Relaxed structures from a DFT study of the reaction O-SiH(NMe2)2* + H2O → O-SiH(NMe2)(OH)* + HNMe2 (co-reactant's ligand exchange; following O-H* + SiH(NMe2)3 → O-SiH(NMe2)2* + HNMe2; the grafted Si is bonded to one O of the surface) on α-cristobalite SiO2(101) with 4.9 single silanols per nm²

They can include metastable forms and reference structures, such as a clean host or a free molecule. Learned potentials proposed many of the starting structures, and made any amorphous part.

A slab (C4H30N2O65Si33), relaxed in r2SCAN+rVV10 with the first 40 atoms held:
134
Lattice="12.8567 0 0 -2.0524 12.6918 0 0 0 25" pbc="T T F"
H 7.08 2.814 6
H 3.353 5.987 6
H -0.375 9.16 6
H 8.755 12.333 6
H 1.73 0.184 6.474
H 10.859 3.357 6.474
H 7.132 6.53 6.474
H 3.405 9.703 6.474
O 5.86 1.102 7.332
O 2.133 4.275 7.332
O 11.262 7.448 7.332
O 7.535 10.621 7.332
Si 6.589 2.542 7.355
Si 2.862 5.715 7.355
Si -0.866 8.888 7.355
Si 8.264 12.061 7.355
Si 2.254 0.295 7.843
O 9.267 0.518 7.774
Si 11.383 3.467 7.843
O 5.539 3.691 7.774
Si 7.656 6.64 7.843
O 1.812 6.864 7.774
Si 3.929 9.813 7.843
O 10.941 10.037 7.774
O 0 2.816 7.898
O 9.129 5.989 7.898
O 5.402 9.162 7.898
O 1.675 12.335 7.898
Si 5.232 0.017 8.345
O 2.383 1.84 8.29
Si 1.505 3.19 8.345
O 11.512 5.013 8.29
Si 10.634 6.363 8.345
O 7.785 8.186 8.29
Si 6.907 9.536 8.345
O 4.058 11.358 8.29
O 7.806 2.577 8.414
O 4.078 5.75 8.414
O 0.351 8.923 8.414
O 9.481 12.096 8.414
Si 9.103 1.721 8.84
Si 5.382 4.893 8.842
Si 10.773 11.237 8.849
O 10.409 2.672 8.865
O 6.679 5.853 8.863
Si 1.651 8.064 8.861
O 2.953 9.021 8.863
O -0.772 12.184 8.868
O 5.242 0.635 9.834
O 1.583 3.789 9.846
O 10.693 7.009 9.819
O 6.89 10.19 9.829
O 8.872 1.141 10.325
O 5.229 4.276 10.323
O 10.506 10.666 10.334
O 1.485 7.5 10.369
O 9.307 5.274 11.198
Si 4.651 0.376 11.309
O 0.205 2.066 11.251
Si 0.965 3.49 11.307
Si 10.065 6.703 11.266
O 5.53 8.501 11.279
Si 6.312 9.915 11.31
O 1.872 11.628 11.354
O -0.077 4.679 11.646
O 9.016 7.867 11.642
O 3.633 1.566 11.697
Si 9.487 1.315 11.808
Si 5.767 4.501 11.83
Si 11.091 10.794 11.836
O 5.297 11.077 11.795
O 10.941 0.643 11.886
Si 1.982 7.656 11.908
O -0.287 10.156 11.856
O 7.235 3.868 12.068
O 3.466 7.051 12.113
O 9.638 2.87 12.22
O 5.885 6.067 12.177
Si 12.445 1.029 12.343
Si 8.784 4.234 12.328
O -1.628 12.332 12.314
O 5.872 0.463 12.369
O 11.236 6.701 12.38
Si 5.016 7.415 12.369
O 2.062 9.203 12.366
O 7.531 9.917 12.369
Si 1.185 10.566 12.379
O 2.105 3.506 12.465
O 8.484 0.566 12.826
Si 3.479 2.726 12.821
O 4.732 3.747 12.808
Si -0.314 5.824 12.763
O 0.961 6.817 12.849
Si 8.813 9.02 12.759
O 10.119 9.968 12.838
Si 5.126 12.315 12.814
O 12.495 1.713 13.803
O 8.98 4.902 13.805
O 5.225 7.988 13.874
O 1.049 11.202 13.852
H 6.785 1.962 14.121
H 9.887 4.88 14.143
O -0.68 5.115 14.186
H 6.14 8.115 14.16
O 8.435 8.329 14.187
O 3.385 2.112 14.32
H -0.362 4.211 14.305
H 8.775 7.441 14.34
O 4.871 11.846 14.34
H 0.216 1.223 14.454
H 1.805 11.204 14.523
H 4.199 1.709 14.733
H -0.36 12.357 14.759
H 2.116 1.097 15.003
H 3.984 9.558 15.107
C 6.571 2.182 15.163
H 6.115 3.175 15.197
O 1.426 0.454 15.26
H 2.353 9.085 15.577
N 5.621 1.203 15.734
H 7.514 2.22 15.723
Si 4.111 12.23 15.721
C 3.204 9.716 15.848
N 2.77 11.127 15.864
H 0.95 10.566 16.724
H 1.239 12.294 16.742
H 3.572 9.396 16.83
H 5.069 12.02 16.837
C 1.721 11.327 16.87
H 4.64 2.599 16.969
C 5.226 1.682 17.073
H 4.614 0.95 17.595
H 6.102 1.903 17.695
H 2.101 11.23 17.895

A slab (C4H30N2O65Si33), relaxed in r2SCAN+rVV10 with the first 40 atoms held:
134
Lattice="12.8567 0 0 -2.0524 12.6918 0 0 0 25" pbc="T T F"
H 7.08 2.814 6
H 3.353 5.987 6
H -0.375 9.16 6
H 8.755 12.333 6
H 1.73 0.184 6.474
H 10.859 3.357 6.474
H 7.132 6.53 6.474
H 3.405 9.703 6.474
O 5.86 1.102 7.332
O 2.133 4.275 7.332
O 11.262 7.448 7.332
O 7.535 10.621 7.332
Si 6.589 2.542 7.355
Si 2.862 5.715 7.355
Si -0.866 8.888 7.355
Si 8.264 12.061 7.355
Si 2.254 0.295 7.843
O 9.267 0.518 7.774
Si 11.383 3.467 7.843
O 5.539 3.691 7.774
Si 7.656 6.64 7.843
O 1.812 6.864 7.774
Si 3.929 9.813 7.843
O 10.941 10.037 7.774
O 0 2.816 7.898
O 9.129 5.989 7.898
O 5.402 9.162 7.898
O 1.675 12.335 7.898
Si 5.232 0.017 8.345
O 2.383 1.84 8.29
Si 1.505 3.19 8.345
O 11.512 5.013 8.29
Si 10.634 6.363 8.345
O 7.785 8.186 8.29
Si 6.907 9.536 8.345
O 4.058 11.358 8.29
O 7.806 2.577 8.414
O 4.078 5.75 8.414
O 0.351 8.923 8.414
O 9.481 12.096 8.414
Si 9.103 1.721 8.845
Si 5.381 4.891 8.846
Si 10.775 11.238 8.849
O 10.409 2.672 8.864
O 6.679 5.851 8.862
Si 1.651 8.066 8.858
O 2.953 9.021 8.863
O -0.774 12.188 8.867
O 5.217 0.634 9.841
O 1.553 3.814 9.831
O 10.683 7.012 9.819
O 6.935 10.175 9.825
O 8.88 1.153 10.338
O 5.22 4.28 10.33
O 10.533 10.664 10.339
O 1.475 7.512 10.369
O 9.263 5.314 11.212
Si 4.613 0.404 11.322
O 0.134 2.133 11.257
Si 0.919 3.549 11.287
Si 10.031 6.738 11.262
O 5.482 8.538 11.265
Si 6.291 9.937 11.281
O 1.792 11.671 11.353
O -0.116 4.75 11.614
O 8.998 7.925 11.614
O 5.3 11.158 11.63
O 3.606 1.603 11.716
Si 9.441 1.346 11.842
Si 5.73 4.523 11.847
Si 1.963 7.686 11.907
Si 11.067 10.827 11.855
O 10.901 0.682 11.971
O -0.319 10.183 11.978
O 7.2 3.901 12.102
O 3.44 7.073 12.127
O 9.597 2.905 12.238
O 5.857 6.099 12.158
Si 12.423 1.071 12.343
Si 8.746 4.273 12.347
O 2.056 9.24 12.349
O -1.644 12.381 12.284
O 5.823 0.436 12.397
O 2.071 3.579 12.416
O 11.193 6.748 12.388
Si 4.991 7.445 12.361
O 7.467 9.93 12.39
Si 1.181 10.599 12.406
O 8.419 0.597 12.842
Si 3.424 2.779 12.83
O 4.685 3.791 12.824
Si -0.347 5.877 12.75
O 0.924 6.872 12.849
Si 8.773 9.053 12.755
O 10.053 10.039 12.844
Si 5.1 12.288 12.765
O 12.558 1.74 13.817
O 8.965 4.96 13.814
O 5.204 8.021 13.863
O 1.152 11.235 13.897
H 9.876 4.933 14.141
H 6.114 8.179 14.148
O -0.704 5.153 14.169
O 8.432 8.33 14.175
O 4.9 11.573 14.191
O 3.342 2.228 14.337
H -0.333 4.274 14.307
H 8.725 7.418 14.278
H 0.25 1.215 14.43
H 6.017 1.5 14.631
H 2.669 1.582 14.614
H 1.936 11.178 14.561
H 0.012 12.252 14.652
H 3.542 9.117 14.981
O 1.58 0.27 15.145
H 7.178 2.4 15.621
H 1.878 9.089 15.585
C 6.314 1.724 15.654
C 2.89 9.454 15.785
Si 4.501 11.634 15.761
N 2.883 10.927 15.853
H 1.618 0.023 16.072
H 5.476 2.257 16.116
N 6.64 0.511 16.386
H 5.401 10.763 16.551
H 3.24 9.009 16.724
H 1.039 10.995 16.849
C 2.054 11.39 16.967
H 2.018 12.48 16.978
C 6.966 0.752 17.777
H 7.784 1.477 17.862
H 2.426 11.042 17.941
H 6.107 1.154 18.332
H 5.231 12.521 18.265

A slab (C4H30N2O65Si33), relaxed in r2SCAN+rVV10 with the first 40 atoms held:
134
Lattice="12.8567 0 0 -2.0524 12.6918 0 0 0 25" pbc="T T F"
H 7.08 2.814 6
H 3.353 5.987 6
H -0.375 9.16 6
H 8.755 12.333 6
H 1.73 0.184 6.474
H 10.859 3.357 6.474
H 7.132 6.53 6.474
H 3.405 9.703 6.474
O 5.86 1.102 7.332
O 2.133 4.275 7.332
O 11.262 7.448 7.332
O 7.535 10.621 7.332
Si 6.589 2.542 7.355
Si 2.862 5.715 7.355
Si -0.866 8.888 7.355
Si 8.264 12.061 7.355
Si 2.254 0.295 7.843
O 9.267 0.518 7.774
Si 11.383 3.467 7.843
O 5.539 3.691 7.774
Si 7.656 6.64 7.843
O 1.812 6.864 7.774
Si 3.929 9.813 7.843
O 10.941 10.037 7.774
O 0 2.816 7.898
O 9.129 5.989 7.898
O 5.402 9.162 7.898
O 1.675 12.335 7.898
Si 5.232 0.017 8.345
O 2.383 1.84 8.29
Si 1.505 3.19 8.345
O 11.512 5.013 8.29
Si 10.634 6.363 8.345
O 7.785 8.186 8.29
Si 6.907 9.536 8.345
O 4.058 11.358 8.29
O 7.806 2.577 8.414
O 4.078 5.75 8.414
O 0.351 8.923 8.414
O 9.481 12.096 8.414
Si 9.102 1.718 8.834
O 10.405 2.672 8.866
Si 5.378 4.889 8.855
O 6.68 5.846 8.864
Si 1.653 8.07 8.861
O 2.958 9.019 8.861
Si 10.778 11.239 8.852
O -0.775 12.194 8.864
O 5.289 0.669 9.815
O 1.508 3.821 9.833
O 10.645 6.982 9.834
O 6.933 10.17 9.827
O 8.882 1.075 10.295
O 5.194 4.294 10.348
O 1.479 7.564 10.389
O 10.57 10.686 10.355
Si 4.611 0.407 11.248
O 1.785 11.681 11.197
O 0.057 2.239 11.345
Si 0.882 3.634 11.307
Si 10.01 6.818 11.303
O 5.553 8.523 11.325
Si 6.301 9.955 11.292
O 9.153 5.451 11.384
O 3.586 1.611 11.564
O -0.091 4.873 11.65
O 9.041 8.07 11.611
O 5.283 11.169 11.607
Si 9.408 1.348 11.791
Si 5.689 4.488 11.88
Si 1.974 7.778 11.923
Si -1.758 10.912 11.87
O 10.857 0.679 12.023
O -0.293 10.276 12.048
O 9.575 2.926 12.052
O 7.164 3.869 12.109
O 3.441 7.146 12.137
O 5.791 6.055 12.245
O -1.63 12.484 12.239
O 5.767 0.419 12.385
Si 12.367 1.116 12.37
O 2.071 3.605 12.401
Si 8.713 4.255 12.376
O 11.192 6.834 12.402
Si 4.997 7.45 12.414
O 2.079 9.334 12.364
O 7.476 10.031 12.401
Si 1.228 10.711 12.382
Si 3.373 2.705 12.742
Si 5.072 12.303 12.736
O 8.357 0.663 12.812
O 4.655 3.693 12.844
Si -0.331 6 12.798
Si 8.795 9.178 12.766
O 0.936 6.994 12.88
O 10.069 10.167 12.873
O 1.31 11.54 13.768
O 12.349 1.69 13.902
O 9.049 4.695 13.906
O 5.191 8.033 13.916
H 3.143 0.951 14.082
O 3.091 1.919 14.137
H 6.097 8.189 14.211
O 8.435 8.47 14.189
O 4.934 11.601 14.173
H 0.318 2.03 14.266
O -0.546 5.332 14.259
H 11.404 5.054 14.432
H 5.882 1.592 14.501
H 9.225 3.911 14.476
H 8.98 7.735 14.483
H 2.02 11.433 14.484
H 10.615 2.096 14.824
H 9.159 1.634 15.042
H 3.494 9.352 15.098
O 9.759 2.376 15.19
H 6.937 2.709 15.373
C 6.22 1.888 15.492
H 1.816 9.452 15.652
Si 4.569 11.837 15.74
C 2.842 9.763 15.87
N 2.925 11.235 15.876
H 5.351 2.284 16.032
N 6.834 0.771 16.196
H 5.471 11.021 16.582
H 1.034 11.539 16.735
H 3.133 9.337 16.837
H 4.202 0.211 16.9
C 2.076 11.815 16.919
C 7.291 1.128 17.529
H 8.028 1.936 17.471
H 2.346 11.461 17.923
H 7.764 0.273 18.013
H 6.464 1.471 18.165

A slab (C4H30N2O65Si33), relaxed in r2SCAN+rVV10 with the first 40 atoms held:
134
Lattice="12.8567 0 0 -2.0524 12.6918 0 0 0 25" pbc="T T F"
H 7.08 2.814 6
H 3.353 5.987 6
H -0.375 9.16 6
H 8.755 12.333 6
H 1.73 0.184 6.474
H 10.859 3.357 6.474
H 7.132 6.53 6.474
H 3.405 9.703 6.474
O 5.86 1.102 7.332
O 2.133 4.275 7.332
O 11.262 7.448 7.332
O 7.535 10.621 7.332
Si 6.589 2.542 7.355
Si 2.862 5.715 7.355
Si -0.866 8.888 7.355
Si 8.264 12.061 7.355
Si 2.254 0.294 7.843
O 9.266 0.518 7.774
Si 11.383 3.467 7.843
O 5.539 3.691 7.774
Si 7.656 6.64 7.843
O 1.812 6.864 7.774
Si 3.929 9.813 7.843
O 10.942 10.037 7.774
O 0 2.816 7.898
O 9.129 5.989 7.898
O 5.402 9.162 7.898
O 1.675 12.335 7.898
Si 5.232 0.017 8.345
O 2.383 1.84 8.29
Si 1.505 3.19 8.345
O 11.512 5.013 8.29
Si 10.634 6.363 8.345
O 7.785 8.186 8.29
Si 6.907 9.536 8.345
O 4.058 11.358 8.29
O 7.806 2.577 8.414
O 4.078 5.75 8.414
O 0.351 8.923 8.414
O 9.48 12.096 8.414
Si 9.1 1.719 8.842
O 10.409 2.668 8.867
Si 5.38 4.89 8.852
O 6.679 5.849 8.865
Si 1.652 8.07 8.86
O 2.958 9.019 8.862
Si 10.776 11.238 8.854
O -0.776 12.192 8.864
O 5.288 0.663 9.819
O 1.513 3.788 9.847
O 10.678 7.001 9.826
O 6.928 10.17 9.827
O 8.837 1.136 10.319
O 5.209 4.291 10.346
O 10.554 10.666 10.347
O 1.481 7.553 10.385
O 9.269 5.304 11.234
O 1.795 11.65 11.187
Si 4.631 0.369 11.255
Si 0.91 3.575 11.326
Si 10.029 6.733 11.274
O 5.538 8.49 11.283
Si 6.301 9.917 11.288
O 0.126 2.169 11.416
O 3.601 1.57 11.598
O 8.992 7.918 11.624
O 5.277 11.109 11.647
O -0.07 4.807 11.675
Si 9.416 1.31 11.815
O 10.867 0.621 11.887
Si 5.727 4.492 11.868
Si 1.967 7.758 11.921
Si 11.078 10.848 11.869
O -0.297 10.231 12.009
O 7.204 3.891 12.102
O 3.434 7.123 12.147
O 9.592 2.868 12.205
O 5.802 6.054 12.245
O -1.668 12.401 12.294
O 5.785 0.387 12.389
Si 12.338 1.049 12.403
O 2.124 3.601 12.406
Si 8.758 4.241 12.35
O 11.182 6.753 12.408
Si 4.992 7.442 12.397
O 2.072 9.31 12.372
O 7.485 9.945 12.387
Si 1.211 10.685 12.364
Si 3.43 2.706 12.727
O 8.386 0.578 12.821
O 4.712 3.678 12.838
Si -0.329 5.946 12.801
Si 8.783 9.059 12.756
O 10.074 10.027 12.841
Si 5.079 12.256 12.766
O 0.923 6.966 12.869
O 1.283 11.525 13.745
O 8.979 4.885 13.833
O 12.189 1.562 13.918
O 5.203 8.044 13.89
H 3.134 0.998 14.128
O 3.172 1.969 14.174
H 9.886 4.846 14.167
O -0.65 5.282 14.246
H 6.113 8.203 14.173
O 8.421 8.355 14.182
O 4.89 11.574 14.207
H 8.783 7.477 14.34
H -0.046 2.155 14.373
H 1.964 11.347 14.479
H 6.008 1.518 14.568
H -0.002 4.662 14.621
H 1.856 2.826 15.014
H 3.454 9.199 14.997
O 1.014 3.235 15.31
H 7.144 2.459 15.541
H 1.756 9.251 15.497
C 6.292 1.77 15.589
C 2.77 9.565 15.763
N 2.833 11.034 15.844
Si 4.466 11.684 15.77
H 5.447 2.306 16.039
N 6.633 0.58 16.35
H 0.952 3.068 16.254
H 5.35 10.824 16.589
H 3.036 9.098 16.719
H 0.918 11.269 16.67
C 1.952 11.547 16.894
H 2.018 12.635 16.936
C 6.987 0.861 17.725
H 7.816 1.577 17.773
H 2.203 11.143 17.884
H 5.247 12.642 18.237
H 6.143 1.293 18.283

A slab (C2H23NO65Si33), relaxed in r2SCAN+rVV10 with the first 40 atoms held:
124
Lattice="12.8567 0 0 -2.0524 12.6918 0 0 0 25" pbc="T T F"
H 7.08 2.814 6
H 3.353 5.987 6
H -0.375 9.16 6
H 8.755 12.333 6
H 1.73 0.184 6.474
H 10.859 3.357 6.474
H 7.132 6.53 6.474
H 3.405 9.703 6.474
O 5.86 1.102 7.332
O 2.133 4.275 7.332
O 11.262 7.448 7.332
O 7.535 10.621 7.332
Si 6.589 2.542 7.355
Si 2.862 5.715 7.355
Si -0.866 8.888 7.355
Si 8.264 12.061 7.355
Si 2.254 0.295 7.843
O 9.267 0.518 7.774
Si 11.383 3.467 7.843
O 5.539 3.691 7.774
Si 7.656 6.64 7.843
O 1.812 6.864 7.774
Si 3.929 9.813 7.843
O 10.941 10.037 7.774
O 0 2.816 7.898
O 9.129 5.989 7.898
O 5.402 9.162 7.898
O 1.675 12.335 7.898
Si 5.232 0.017 8.345
O 2.383 1.84 8.29
Si 1.505 3.19 8.345
O 11.512 5.013 8.29
Si 10.634 6.363 8.345
O 7.785 8.186 8.29
Si 6.907 9.536 8.345
O 4.058 11.358 8.29
O 7.806 2.577 8.414
O 4.078 5.75 8.414
O 0.351 8.923 8.414
O 9.481 12.096 8.414
Si 9.11 1.723 8.844
O 10.408 2.68 8.862
Si 5.378 4.892 8.856
O 6.679 5.848 8.863
Si 1.648 8.065 8.853
O 2.955 9.016 8.866
Si 10.774 11.237 8.851
O -0.773 12.186 8.865
O 5.276 0.622 9.841
O 1.545 3.825 9.827
O 10.672 7.014 9.818
O 6.905 10.149 9.839
O 8.945 1.151 10.342
O 10.515 10.673 10.34
O 5.192 4.327 10.36
O 1.433 7.5 10.352
O 0.131 2.117 11.224
O 9.17 5.365 11.193
Si 9.988 6.761 11.249
Si 4.614 0.363 11.287
Si 0.891 3.547 11.27
O 5.471 8.534 11.346
Si 6.276 9.942 11.307
O 1.765 11.648 11.257
O 3.599 1.582 11.6
O -0.149 4.734 11.611
O 8.984 7.972 11.592
O 5.295 11.176 11.65
Si 9.438 1.406 11.861
Si 5.666 4.52 11.899
Si 1.903 7.676 11.891
Si 11.053 10.836 11.857
O -0.335 10.187 11.954
O 10.893 0.768 12.13
O 7.147 3.924 12.136
O 3.377 7.054 12.096
O 9.567 2.977 12.211
Si 8.692 4.325 12.345
O 5.758 6.085 12.3
O 2.024 9.228 12.326
O -1.657 12.392 12.274
O 5.755 0.382 12.438
Si 12.45 1.096 12.371
O 2.048 3.56 12.402
O 11.141 6.728 12.382
Si 4.903 7.45 12.411
O 7.459 9.956 12.407
Si 1.171 10.605 12.354
Si -0.399 5.863 12.746
O 8.356 0.69 12.812
Si 3.371 2.694 12.754
O 4.632 3.705 12.843
O 0.867 6.866 12.836
Si 8.762 9.071 12.763
Si 5.093 12.317 12.783
O 10.043 10.055 12.85
O -0.173 1.796 13.827
O 8.923 5.018 13.805
O 1.243 11.304 13.812
O 4.983 8.073 13.922
H 9.829 4.976 14.142
H 0.727 1.733 14.175
O 3.052 1.947 14.168
O -0.752 5.139 14.163
O 8.426 8.325 14.168
O 5.05 11.652 14.242
H 3.413 1.056 14.282
H -0.419 4.243 14.29
H 8.713 7.41 14.263
H 5.87 8.228 14.27
H 1.826 10.847 14.451
H 3.553 9.258 14.927
O 3.169 10.057 15.321
H 6.752 1.324 15.37
Si 4.251 11.267 15.6
H 5.178 1.985 15.822
C 5.94 1.249 16.096
N 3.318 12.6 16.098
H 5.282 10.781 16.542
H 3.456 0.445 16.781
H 1.832 11.439 17.028
C 2.221 12.457 17.043
H 6.337 1.527 17.082
H 4.584 0.002 18.07

A slab (C2H23NO65Si33), relaxed in r2SCAN+rVV10 with the first 40 atoms held:
124
Lattice="12.8567 0 0 -2.0524 12.6918 0 0 0 25" pbc="T T F"
H 7.08 2.814 6
H 3.353 5.987 6
H -0.375 9.16 6
H 8.755 12.333 6
H 1.73 0.184 6.474
H 10.859 3.357 6.474
H 7.132 6.53 6.474
H 3.405 9.703 6.474
O 5.86 1.102 7.332
O 2.133 4.275 7.332
O 11.262 7.448 7.332
O 7.535 10.621 7.332
Si 6.589 2.542 7.355
Si 2.862 5.715 7.355
Si -0.866 8.888 7.355
Si 8.264 12.061 7.355
Si 2.254 0.295 7.843
O 9.267 0.518 7.774
Si 11.383 3.467 7.843
O 5.539 3.691 7.774
Si 7.656 6.64 7.843
O 1.812 6.864 7.774
Si 3.929 9.813 7.843
O 10.941 10.037 7.774
O 0 2.816 7.898
O 9.129 5.989 7.898
O 5.402 9.162 7.898
O 1.675 12.335 7.898
Si 5.232 0.017 8.345
O 2.383 1.84 8.29
Si 1.505 3.19 8.345
O 11.512 5.013 8.29
Si 10.634 6.363 8.345
O 7.785 8.186 8.29
Si 6.907 9.536 8.345
O 4.058 11.358 8.29
O 7.806 2.577 8.414
O 4.078 5.75 8.414
O 0.351 8.923 8.414
O 9.481 12.096 8.414
Si 9.11 1.723 8.845
O 10.408 2.68 8.861
Si 5.378 4.892 8.856
O 6.679 5.848 8.863
Si 1.648 8.065 8.853
O 2.954 9.017 8.866
Si 10.775 11.237 8.85
O -0.774 12.187 8.865
O 5.275 0.624 9.84
O 1.542 3.827 9.826
O 10.67 7.017 9.817
O 6.905 10.152 9.837
O 8.948 1.15 10.342
O 10.518 10.669 10.339
O 5.195 4.325 10.36
O 1.435 7.497 10.351
O 0.129 2.126 11.232
O 9.171 5.37 11.197
Si 9.986 6.768 11.249
Si 4.614 0.371 11.288
Si 0.889 3.555 11.271
O 5.469 8.54 11.346
Si 6.275 9.948 11.306
O 1.761 11.657 11.264
O 3.602 1.592 11.599
O -0.149 4.744 11.614
O 8.982 7.978 11.592
O 5.294 11.183 11.646
Si 9.44 1.406 11.862
Si 5.67 4.523 11.898
Si 1.907 7.679 11.889
Si 11.056 10.837 11.856
O -0.333 10.187 11.96
O 10.895 0.77 12.135
O 7.149 3.926 12.14
O 3.38 7.056 12.097
O 9.569 2.978 12.207
Si 8.695 4.327 12.347
O 5.764 6.089 12.291
O 2.03 9.232 12.316
O -1.653 12.394 12.265
O 5.757 0.391 12.437
Si 12.453 1.097 12.375
O 2.049 3.572 12.401
O 11.142 6.74 12.381
Si 4.907 7.452 12.409
O 7.458 9.965 12.405
Si 1.174 10.607 12.357
Si -0.399 5.876 12.746
O 8.358 0.692 12.814
Si 3.371 2.705 12.752
O 4.634 3.714 12.844
O 0.869 6.875 12.836
Si 8.76 9.079 12.762
O 10.043 10.06 12.85
Si 5.093 12.321 12.782
O -0.165 1.783 13.836
O 8.931 5.014 13.808
O 1.254 11.295 13.819
O 4.992 8.067 13.923
H 9.839 4.976 14.141
H 0.74 1.727 14.174
O 3.045 1.958 14.164
O -0.759 5.158 14.164
O 8.417 8.338 14.168
O 5.047 11.652 14.238
H 3.41 1.07 14.282
H -0.398 4.278 14.317
H 8.726 7.432 14.28
H 5.881 8.225 14.267
H 1.837 10.83 14.453
H 3.569 9.235 14.922
O 3.182 10.034 15.314
H 6.767 1.3 15.438
Si 4.265 11.241 15.599
H 5.194 1.952 15.902
N 3.334 12.561 16.13
C 5.956 1.209 16.162
H 5.313 10.737 16.512
H 3.466 0.422 16.775
H 1.796 11.399 16.967
C 2.208 12.405 17.038
H 6.35 1.465 17.154
H 2.489 12.595 18.082

A slab (C2H23NO65Si33), relaxed in r2SCAN+rVV10 with the first 40 atoms held:
124
Lattice="12.8567 0 0 -2.0524 12.6918 0 0 0 25" pbc="T T F"
H 7.08 2.814 6
H 3.353 5.987 6
H -0.375 9.16 6
H 8.755 12.333 6
H 1.73 0.184 6.474
H 10.859 3.357 6.474
H 7.132 6.53 6.474
H 3.405 9.703 6.474
O 5.86 1.102 7.332
O 2.133 4.275 7.332
O 11.262 7.448 7.332
O 7.535 10.621 7.332
Si 6.589 2.542 7.355
Si 2.862 5.715 7.355
Si -0.866 8.888 7.355
Si 8.264 12.061 7.355
Si 2.254 0.295 7.843
O 9.267 0.518 7.774
Si 11.383 3.467 7.843
O 5.539 3.691 7.774
Si 7.656 6.64 7.843
O 1.812 6.864 7.774
Si 3.929 9.813 7.843
O 10.941 10.037 7.774
O 0 2.816 7.898
O 9.129 5.989 7.898
O 5.402 9.162 7.898
O 1.675 12.335 7.898
Si 5.232 0.017 8.345
O 2.383 1.84 8.29
Si 1.505 3.19 8.345
O 11.512 5.013 8.29
Si 10.634 6.363 8.345
O 7.785 8.186 8.29
Si 6.907 9.536 8.345
O 4.058 11.358 8.29
O 7.806 2.577 8.414
O 4.078 5.75 8.414
O 0.351 8.923 8.414
O 9.481 12.096 8.414
Si 9.104 1.721 8.846
Si 10.775 11.238 8.85
O 10.409 2.674 8.864
Si 5.378 4.889 8.851
O 6.679 5.847 8.865
Si 1.651 8.069 8.863
O 2.957 9.018 8.862
O -0.774 12.187 8.866
O 5.303 0.651 9.818
O 1.546 3.796 9.844
O 10.672 7.003 9.822
O 6.89 10.169 9.834
O 8.902 1.15 10.341
O 5.186 4.285 10.337
O 10.517 10.68 10.343
O 1.467 7.55 10.386
Si 4.613 0.352 11.236
O 0.084 2.12 11.244
O 9.212 5.32 11.205
O 1.807 11.613 11.172
Si 0.897 3.522 11.292
Si 10.004 6.732 11.259
O 5.514 8.494 11.311
Si 6.278 9.922 11.307
O 3.557 1.543 11.526
O -0.097 4.742 11.647
O 8.986 7.931 11.609
O 5.263 11.112 11.712
Si 9.402 1.36 11.863
Si 5.67 4.476 11.871
Si 1.93 7.732 11.934
Si 11.057 10.837 11.859
O -0.321 10.217 11.953
O 10.859 0.705 12.074
O 7.155 3.888 12.1
O 9.555 2.922 12.247
O 5.752 6.037 12.249
O 3.402 7.118 12.161
Si 8.695 4.286 12.348
Si 1.18 10.667 12.344
O -1.674 12.393 12.298
O 5.745 0.404 12.387
Si 12.396 1.077 12.363
O 2.044 3.468 12.44
O 11.165 6.723 12.385
Si 4.962 7.435 12.413
O 2.015 9.279 12.407
O 7.481 9.951 12.386
Si 3.398 2.622 12.721
O 8.346 0.617 12.827
O 4.64 3.65 12.813
Si -0.364 5.883 12.766
Si 8.771 9.056 12.756
O 10.062 10.028 12.846
Si 5.041 12.293 12.795
O 0.887 6.902 12.857
O 1.208 11.529 13.711
O 12.554 1.775 13.833
O 8.901 4.99 13.806
O 5.178 8.024 13.908
H 3.141 0.813 13.968
O 3.273 1.771 14.118
H 9.794 4.933 14.171
O -0.712 5.174 14.192
H 6.088 8.18 14.194
O 8.417 8.332 14.171
H 0.513 1.59 14.308
H -0.374 4.282 14.326
H 8.71 7.421 14.284
O 4.822 11.682 14.273
H 1.838 11.326 14.509
H 3.643 9.412 14.991
H 4.947 1.341 15.098
H 2.005 9.128 15.597
O 5.66 1.002 15.661
Si 4.084 12.15 15.651
C 2.943 9.659 15.786
N 2.686 11.108 15.814
H 3.35 9.304 16.739
H 0.793 10.945 16.71
H 5.032 11.985 16.765
C 1.741 11.461 16.882
H 1.559 12.535 16.881
H 2.115 11.169 17.87
